Relaxed structures from a DFT study of an O vacancy near the interface of amorphous Al2O3 on ZnO(11-20)

They can include metastable forms and reference structures, such as a clean host or a free molecule. Learned potentials proposed many of the starting structures, and made any amorphous part.

A reaction's end (Al50H2O138Zn64, charge +2), relaxed in HSE06:
254
Lattice="11.2082 0 0 0 10.4233 0 0 0 24.4161" pbc="T T T"
Zn 7.544 2.7 0.251
O 3.94 7.168 0.508
O 9.679 1.753 0.559
Zn 3.839 5.163 0.611
O 7.566 10.048 0.589
Zn 9.56 10.214 0.572
O 1.869 4.629 0.74
O 7.573 4.603 0.704
O 3.785 2.085 0.833
Zn 1.867 2.629 0.778
O 9.48 7.29 0.82
Zn 1.989 7.917 0.768
Zn 7.638 7.937 0.831
O 2.001 9.819 0.788
Zn 3.745 0.074 0.927
Zn 9.324 5.259 0.919
O 6.723 2.088 2.194
Zn 10.352 2.533 2.243
Zn 6.729 0.135 2.298
O 4.737 4.658 2.284
Zn 6.652 5.203 2.253
Zn 4.834 7.811 2.262
O 4.876 9.803 2.332
O 10.388 9.782 2.324
Zn 1.04 10.409 2.336
O 1.043 1.978 2.375
Zn 4.881 2.688 2.387
O 10.411 4.535 2.365
O 1.126 7.19 2.429
O 6.69 7.205 2.363
Zn 10.478 7.826 2.426
Zn 1.042 5.236 2.459
Zn 7.621 2.636 3.847
O 3.909 1.979 3.947
O 9.482 1.976 3.921
O 7.593 4.609 3.936
O 3.919 7.216 3.923
O 7.619 9.799 3.895
Zn 9.486 10.417 3.941
Zn 2.029 2.582 3.97
O 2.028 4.566 4.005
Zn 3.883 5.237 3.954
Zn 9.469 5.182 3.99
O 9.499 7.166 4.011
Zn 2.05 7.844 4.021
Zn 7.627 7.812 3.975
O 2.033 9.816 3.975
Zn 3.909 10.414 3.954
O 6.715 1.977 5.511
Zn 10.436 2.583 5.526
Zn 6.713 10.417 5.523
O 1.098 1.969 5.603
Zn 4.845 2.602 5.556
O 4.823 4.587 5.576
O 10.436 4.565 5.604
Zn 1.098 5.192 5.619
Zn 6.698 5.205 5.561
O 1.114 7.174 5.639
O 6.714 7.184 5.619
Zn 4.846 7.806 5.564
Zn 10.446 7.794 5.612
O 4.847 9.784 5.566
O 10.436 9.776 5.564
Zn 1.094 10.411 5.582
Zn 7.662 2.579 7.112
O 7.655 9.77 7.144
O 3.917 1.964 7.183
O 9.529 1.952 7.183
Zn 2.047 2.583 7.204
O 2.042 4.565 7.245
O 7.644 4.561 7.192
Zn 3.91 5.195 7.2
Zn 9.515 5.181 7.219
O 3.932 7.175 7.222
Zn 2.056 7.797 7.241
Zn 7.661 7.794 7.22
O 2.041 9.775 7.202
Zn 3.908 10.403 7.166
Zn 9.522 10.39 7.184
O 9.531 7.161 7.268
Zn 6.719 10.389 8.739
O 6.74 1.95 8.764
Zn 4.874 2.59 8.767
Zn 10.48 2.581 8.766
Zn 6.721 5.178 8.79
Zn 4.892 7.79 8.82
O 10.458 9.743 8.819
O 4.858 9.765 8.783
Zn 1.108 10.402 8.803
O 1.138 1.965 8.869
O 4.848 4.573 8.851
O 10.447 4.563 8.873
Zn 1.117 5.172 8.855
O 1.149 7.154 8.91
O 6.768 7.153 8.905
Zn 10.484 7.768 8.858
Zn 7.701 2.56 10.324
O 7.687 9.72 10.329
O 9.563 1.934 10.412
O 3.978 1.966 10.403
O 7.656 4.543 10.442
Zn 3.904 5.186 10.448
O 2.046 9.75 10.401
Zn 3.904 10.402 10.365
Zn 9.536 10.374 10.421
Zn 2.113 2.569 10.463
O 2.031 4.566 10.51
Zn 9.54 5.125 10.506
O 4.025 7.161 10.499
Zn 2.16 7.791 10.455
Zn 7.723 7.765 10.489
O 9.597 7.119 10.59
O 6.76 1.879 11.992
Zn 10.629 2.363 11.974
Zn 6.708 5.174 12.004
Zn 10.611 7.88 12.039
O 4.887 9.765 11.962
Zn 6.751 10.266 11.952
Zn 4.833 2.539 12.07
O 10.444 4.358 12.143
O 4.838 4.565 12.149
O 10.482 9.834 12.09
Zn 1.224 10.33 12.11
O 1.306 1.87 12.167
Zn 1.151 5.121 12.18
O 1.235 7.18 12.236
Zn 4.934 7.776 12.162
O 6.879 7.109 12.347
O 7.904 9.419 13.244
O 2.611 9.455 13.228
O 3.715 1.647 13.404
O 9.269 1.572 13.415
Al 7.66 2.312 13.435
O 7.671 4.097 13.398
O 2.395 4.236 13.479
H 8.918 6.056 13.526
O 3.739 6.827 13.459
Al 4.107 10.35 13.546
Al 2.265 7.802 13.593
Al 3.96 5.068 13.671
Al 7.972 7.686 13.715
Al 2.155 2.417 13.809
Al 9.878 4.736 13.795
Al 9.541 9.999 13.773
O 9.829 8.078 14.024
H 7.51 4.458 14.286
O 0.176 5.599 14.349
O 0.504 2.906 14.378
O 11.04 0.205 14.579
O 5.401 9.909 14.56
O 6.722 1.864 14.819
Al 10.371 1.893 14.853
O 4.912 4.218 14.898
Al 10.981 7.158 15.045
O 1.224 8.154 15.047
O 9.459 3.667 15.133
Al 6.798 0.096 15.343
Al 1.321 4.4 15.265
O 7.517 7.242 15.381
O 8.597 10.293 15.494
O 2.373 0.429 15.668
O 2.773 5.563 15.729
Al 0.971 9.877 15.699
O 2.489 3.006 15.766
Al 6.064 3.08 15.947
Al 3.757 4.146 16.309
O 6.885 4.738 16.31
O 4.944 7.669 16.327
Al 6.186 6.397 16.494
O 10.164 1.772 16.609
O 10.233 6.739 16.56
Al 10.076 3.522 16.798
O 0.364 4.457 16.808
Al 8.635 7.398 16.769
Al 3.126 1.49 16.86
O 4.599 2.663 16.949
Al 3.448 6.756 17.001
O 6.365 10.344 17.048
Al 9.453 0.108 17.079
O 11.109 9.704 17.176
O 7.198 2.522 17.304
O 4.636 5.396 17.462
Al 5.016 9.109 17.603
O 1.747 6.857 17.719
O 3.902 0.04 17.809
O 8.779 8.819 17.777
Al 7.461 4.168 17.879
O 7.309 6.796 17.887
Al 0.228 5.936 17.969
O 9.19 4.346 18.099
Al 7.001 1.081 18.269
O 2.158 1.612 18.438
O 3.909 7.876 18.439
O 8.688 0.711 18.618
O 2.823 4.176 18.825
Al 11.093 9.015 18.839
Al 4.546 4.489 19.038
Al 7.579 8.243 18.97
Al 1.356 3.067 19.13
O 10.669 7.278 19.09
Al 2.828 0.14 19.19
O 6.296 4.112 19.201
Al 2.378 7.671 19.166
O 6.114 9.183 19.18
O 0.388 4.736 19.334
O 1.628 9.246 19.284
O 10.892 2.388 19.362
Al 9.985 3.943 19.733
O 6.29 1.455 19.942
Al 9.706 1.255 20.075
O 10.398 9.938 20.179
O 8.648 2.774 20.252
O 2.179 6.633 20.48
O 8.149 7.739 20.521
Al 5.688 10.279 20.521
Al 6.986 3.103 20.55
Al 9.797 6.955 20.648
Al 2.391 4.824 20.705
O 3.894 10.318 20.653
O 4.237 4.742 20.765
O 1.816 3.076 20.872
O 9.485 5.224 20.877
O 11.043 7.622 21.745
O 6.886 4.379 21.784
O 10.143 1.182 21.94
O 6.644 9.644 21.853
Al 10.886 9.94 21.946
O 1.384 0.181 22.012
Al 5.308 5.079 22.119
O 5.464 6.837 22.15
Al 1.607 7.1 22.146
Al 7.101 7.776 22.149
Al 1.665 1.981 22.199
Al 3.126 10.115 22.35
O 1.87 5.286 22.375
Al 8.678 4.939 22.496
O 2.936 8.277 22.515
O 3.31 1.576 22.713
O 8.494 6.778 22.766
O 8.786 3.29 23.062
Al 10.126 2.274 23.347
Al 4.577 7.923 23.408
O 10.173 9.224 23.415
O 0.68 2.771 23.472
O 4.635 4.161 23.49
Al 10.233 7.367 23.542
O 6.132 1.566 23.618
O 10.315 5.311 23.571
O 4.519 9.806 23.561
Al 6.365 10.156 23.618
Al 4.565 2.386 23.669
Al 0.856 5.092 23.765
O 6.39 8.239 23.816
O 0.874 6.993 23.899

A reaction's end (Al50H2O138Zn64, charge +2), relaxed in HSE06:
254
Lattice="11.2082 0 0 0 10.4233 0 0 0 24.4161" pbc="T T T"
Zn 7.538 2.709 0.25
O 3.937 7.174 0.51
O 9.687 1.758 0.559
Zn 3.836 5.17 0.611
O 7.566 10.058 0.585
Zn 9.561 10.221 0.575
O 1.868 4.633 0.738
O 7.571 4.62 0.685
O 3.787 2.091 0.837
Zn 1.87 2.636 0.781
O 9.479 7.299 0.824
Zn 1.986 7.92 0.767
Zn 7.638 7.948 0.829
O 2.001 9.823 0.788
Zn 3.744 0.081 0.932
Zn 9.324 5.269 0.929
O 6.729 2.096 2.189
Zn 10.357 2.535 2.242
Zn 6.655 5.209 2.244
Zn 6.732 0.141 2.297
O 4.742 4.661 2.279
Zn 4.836 7.816 2.26
O 4.88 9.808 2.332
O 10.391 9.786 2.325
Zn 1.043 10.411 2.338
O 1.048 1.98 2.376
Zn 4.886 2.693 2.388
O 10.415 4.537 2.363
O 1.128 7.193 2.429
O 6.692 7.211 2.359
Zn 10.482 7.831 2.427
Zn 1.045 5.239 2.458
Zn 7.627 2.637 3.846
O 3.917 1.979 3.948
O 9.487 1.975 3.918
O 7.598 4.61 3.922
O 3.924 7.217 3.921
O 7.623 9.802 3.893
Zn 9.49 10.418 3.942
Zn 2.038 2.582 3.969
O 2.036 4.565 3.998
Zn 3.889 5.238 3.95
Zn 9.474 5.182 3.99
O 9.502 7.166 4.009
Zn 2.056 7.845 4.019
Zn 7.631 7.814 3.971
O 2.04 9.816 3.975
Zn 3.916 10.414 3.957
O 6.725 1.975 5.51
Zn 10.447 2.579 5.521
Zn 6.72 10.416 5.524
O 1.109 1.963 5.601
Zn 4.856 2.601 5.557
O 4.834 4.585 5.566
O 10.447 4.56 5.595
Zn 1.108 5.188 5.614
Zn 6.708 5.203 5.55
O 1.121 7.17 5.636
O 6.72 7.183 5.614
Zn 4.853 7.803 5.561
Zn 10.454 7.789 5.608
O 4.854 9.781 5.568
O 10.444 9.77 5.561
Zn 1.102 10.406 5.584
Zn 7.674 2.574 7.114
O 7.664 9.766 7.145
O 9.542 1.941 7.175
O 3.932 1.957 7.186
Zn 2.062 2.574 7.201
O 2.058 4.554 7.231
O 7.66 4.556 7.171
Zn 3.923 5.189 7.193
Zn 9.531 5.17 7.217
O 3.939 7.17 7.219
Zn 2.064 7.789 7.237
Zn 7.671 7.79 7.213
O 2.049 9.767 7.205
Zn 3.916 10.398 7.168
Zn 9.532 10.381 7.183
O 9.538 7.151 7.26
Zn 6.731 10.381 8.742
O 6.763 1.939 8.77
Zn 4.898 2.578 8.769
Zn 10.499 2.565 8.752
O 4.872 4.56 8.828
Zn 6.737 5.186 8.768
Zn 4.897 7.79 8.813
O 10.467 9.723 8.819
O 4.864 9.764 8.789
Zn 1.118 10.384 8.809
O 1.157 1.947 8.868
O 10.48 4.544 8.857
Zn 1.149 5.155 8.852
O 1.16 7.139 8.906
O 6.77 7.162 8.896
Zn 10.493 7.744 8.852
Zn 7.714 2.595 10.328
O 7.684 9.7 10.344
O 9.569 1.91 10.393
O 4.011 1.954 10.415
Zn 2.148 2.559 10.449
O 7.669 4.571 10.391
Zn 3.979 5.169 10.448
O 2.052 9.728 10.412
Zn 3.907 10.391 10.372
Zn 9.534 10.353 10.41
O 2.103 4.553 10.485
Zn 9.564 5.077 10.5
O 4.042 7.148 10.498
Zn 7.73 7.74 10.485
Zn 2.171 7.767 10.45
O 9.59 7.083 10.564
Zn 10.662 2.338 11.924
Zn 6.728 10.345 11.916
O 6.787 1.923 12.003
Zn 10.582 7.821 12.029
O 4.889 9.746 11.972
O 1.328 1.841 12.147
Zn 4.863 2.533 12.088
O 10.56 4.35 12.096
Zn 1.189 5.107 12.139
Zn 6.868 5.102 12.107
O 10.473 9.781 12.095
Zn 1.228 10.297 12.123
O 4.933 4.567 12.159
O 1.227 7.154 12.225
Zn 4.938 7.753 12.154
O 6.916 7.102 12.416
O 8.167 4.093 13.155
O 2.613 9.429 13.256
O 7.868 9.554 13.27
O 9.334 1.54 13.4
O 3.712 1.635 13.403
Al 7.764 2.418 13.408
O 2.415 4.235 13.455
O 3.731 6.813 13.452
Al 3.99 5.06 13.634
Al 2.244 7.771 13.586
Al 4.109 10.337 13.556
Al 9.53 10.081 13.71
Al 2.154 2.431 13.771
Al 9.888 4.385 13.789
Al 7.8 7.877 13.777
O 9.66 7.816 13.905
O 0.472 2.888 14.336
O 0.055 5.483 14.359
O 11.047 0.126 14.574
O 5.427 9.945 14.563
H 8.875 5.859 14.659
O 6.771 1.946 14.77
Al 10.396 1.812 14.921
O 4.914 4.255 14.899
H 8.492 5.278 14.943
Al 10.888 7.063 15.001
O 1.127 8.08 14.991
O 9.472 3.442 15.246
Al 6.82 0.181 15.328
Al 1.285 4.376 15.285
O 7.432 7.379 15.434
O 8.627 10.329 15.501
O 2.361 0.351 15.715
O 2.471 2.976 15.729
Al 0.958 9.797 15.714
O 2.717 5.541 15.754
Al 6.098 3.144 15.911
Al 3.741 4.133 16.288
O 6.891 4.793 16.34
O 4.888 7.681 16.314
Al 6.139 6.422 16.527
O 10.191 6.747 16.568
O 10.313 1.659 16.693
Al 3.127 1.469 16.849
O 0.354 4.42 16.846
Al 8.6 7.423 16.798
O 4.606 2.662 16.901
Al 10.111 3.398 16.909
Al 3.414 6.75 17.007
O 6.367 10.374 17.03
Al 9.465 0.066 17.113
O 11.106 9.617 17.185
O 7.208 2.546 17.289
O 4.62 5.403 17.454
Al 5.01 9.123 17.591
O 1.723 6.872 17.736
O 3.914 0.056 17.829
O 8.757 8.836 17.804
Al 7.468 4.185 17.886
O 7.276 6.824 17.913
Al 0.206 5.935 17.981
O 9.197 4.336 18.124
Al 6.993 1.105 18.257
O 2.155 1.617 18.43
O 3.91 7.875 18.443
O 8.679 0.729 18.622
O 2.818 4.178 18.814
Al 11.105 8.995 18.862
Al 4.54 4.499 19.035
Al 7.557 8.264 18.993
Al 1.356 3.072 19.12
O 10.644 7.271 19.107
Al 2.826 0.153 19.198
O 6.293 4.123 19.202
Al 2.385 7.679 19.178
O 6.101 9.211 19.175
O 10.878 2.411 19.334
O 1.634 9.252 19.305
O 0.394 4.752 19.366
Al 9.982 3.96 19.762
O 6.284 1.475 19.937
Al 9.702 1.266 20.072
O 10.399 9.947 20.177
O 8.649 2.782 20.272
O 2.177 6.643 20.488
O 8.134 7.753 20.538
Al 5.68 10.302 20.52
Al 6.983 3.114 20.554
Al 2.369 4.831 20.697
Al 9.778 6.963 20.669
O 3.888 10.335 20.663
O 4.223 4.752 20.761
O 1.808 3.072 20.864
O 9.47 5.234 20.898
O 11.037 7.632 21.75
O 6.875 4.389 21.789
O 10.152 1.197 21.935
O 6.633 9.658 21.852
Al 10.884 9.949 21.948
O 1.38 0.189 22.019
Al 5.294 5.088 22.115
Al 1.659 1.99 22.2
O 5.456 6.846 22.153
Al 1.6 7.103 22.152
Al 7.092 7.786 22.156
O 1.853 5.286 22.37
Al 3.12 10.123 22.357
Al 8.662 4.946 22.518
O 2.929 8.284 22.521
O 3.301 1.586 22.721
O 8.489 6.791 22.773
O 8.776 3.29 23.065
Al 10.123 2.283 23.347
Al 4.57 7.932 23.411
O 10.17 9.235 23.416
O 0.676 2.792 23.471
O 4.625 4.17 23.488
Al 10.232 7.376 23.547
O 6.126 1.576 23.617
O 10.305 5.314 23.577
O 4.514 9.815 23.565
Al 6.359 10.167 23.618
Al 4.559 2.396 23.671
Al 0.846 5.083 23.763
O 6.384 8.251 23.818
O 0.869 6.992 23.901
